Relaxed surfaces of La3Au9In2 (Immm)

Miller indices refer to the conventional cell with roughly a = 4.7 Å, b = 9.7 Å, c = 14.1 Å. A slab's termination, or an adsorbate's site, needn't be the most stable one. Unless it was free, the lattice is the bulk crystal's, which may come from another functional.

A (123) slab (36 Au, 8 In and 12 La atoms), relaxed in r2SCAN with the first 28 atoms held:
56
Lattice="8.8115 0 0 -2.7674 13.1205 0 0 0 25.5178" pbc="T T F"
Au 0.606 9.7 6.85
Au 0.91 12.41 6.776
In 5.391 1.588 6.923
Au 7.921 0.445 7.199
La -0.49 6.359 7.214
Au 7.763 3.198 7.417
Au 5.21 4.422 7.415
Au 2.493 4.996 7.535
In 4.841 7.146 7.472
Au 6.761 9.095 7.577
La 3.896 10.769 7.758
La 2.126 1.819 7.916
Au 2.192 7.776 8.038
Au -1.773 11.817 8.146
Au 1.863 13.037 9.293
Au 0.53 4.239 9.47
Au 4.624 2.651 9.699
In 6.671 4.931 9.772
La 0.546 10.102 9.751
La 7.724 1.241 10.148
Au 0.179 6.901 10.128
Au 6.341 7.802 10.148
Au 3.691 8.702 10.167
La 3.324 5.501 10.544
In 6.011 10.672 10.523
Au -0.754 12.952 10.596
Au 3.34 11.364 10.826
Au 2.007 2.566 11.003
Au 5.826 3.614 12.017
Au 1.709 8.019 12.141
La 4.569 0.676 12.453
In -1.034 8.353 12.534
Au 5.813 6.329 12.622
La 0.102 4.668 12.676
Au 1.393 10.709 12.849
Au -1.334 11.148 12.821
Au 4.863 12.396 12.918
In 1.14 0.968 13.11
La 4.519 9.252 13.21
Au 3.182 3.424 13.382
Au 7.338 1.986 13.62
Au 3.05 6.176 13.637
Au 2.94 11.487 15.043
La 5.661 4.356 15.115
Au 6.59 7.571 15.168
La 1.137 8.547 15.184
Au 5.256 1.161 15.447
In 0.248 12.104 15.443
Au 2.453 1.647 15.514
Au -0.197 5.77 15.583
Au -1.745 10.273 15.556
Au -0.023 3.004 15.72
La 5.556 12.996 15.855
In 2.315 4.501 16.046
Au 4.442 9.437 16.117
Au 3.906 6.776 16.241

A (123) slab with O2H added as an adsorbate (36 Au, 1 H, 8 In, 12 La and 2 O atoms), relaxed in r2SCAN with the first 28 atoms held:
59
Lattice="8.8115 0 0 -2.7674 13.1205 0 0 0 25.5178" pbc="T T F"
Au 0.606 9.7 6.85
Au 0.91 12.41 6.776
In 5.391 1.588 6.923
Au 7.921 0.445 7.199
La -0.49 6.359 7.214
Au 7.763 3.198 7.417
Au 5.21 4.422 7.415
Au 2.493 4.996 7.535
In 4.841 7.146 7.472
Au 6.761 9.095 7.577
La 3.896 10.769 7.758
La 2.126 1.819 7.916
Au 2.192 7.776 8.038
Au -1.773 11.817 8.146
Au 1.863 13.037 9.293
Au 0.53 4.239 9.47
Au 4.624 2.651 9.699
In 6.671 4.931 9.772
La 0.546 10.102 9.751
La 7.724 1.241 10.148
Au 0.179 6.901 10.128
Au 6.341 7.802 10.148
Au 3.691 8.702 10.167
La 3.324 5.501 10.544
In 6.011 10.672 10.523
Au -0.754 12.952 10.596
Au 3.34 11.364 10.826
Au 2.007 2.566 11.003
Au 5.838 3.618 12.018
Au 1.701 8.025 12.147
La 4.55 0.688 12.435
In -1.03 8.355 12.529
Au 5.815 6.332 12.625
La 0.097 4.686 12.697
Au 1.395 10.718 12.839
Au -1.336 11.154 12.815
Au 4.855 12.419 12.921
In 1.119 0.958 13.144
La 4.523 9.258 13.195
Au 3.191 3.467 13.35
Au 7.324 1.974 13.625
Au 3.059 6.209 13.646
Au 2.947 11.483 15.027
La 5.661 4.374 15.12
Au 6.582 7.605 15.158
La 1.152 8.608 15.204
Au 5.233 1.154 15.397
In 0.262 12.169 15.45
Au 2.461 1.719 15.492
Au -1.659 10.282 15.543
Au 0.017 3.111 15.591
Au -0.179 5.858 15.603
In 2.334 4.583 16.051
Au 4.508 9.496 16.102
Au 3.948 6.831 16.234
La 5.54 13.046 16.188
O 7.724 0.87 18.098
O 0.248 0.407 18.484
H 0.75 1.236 18.527
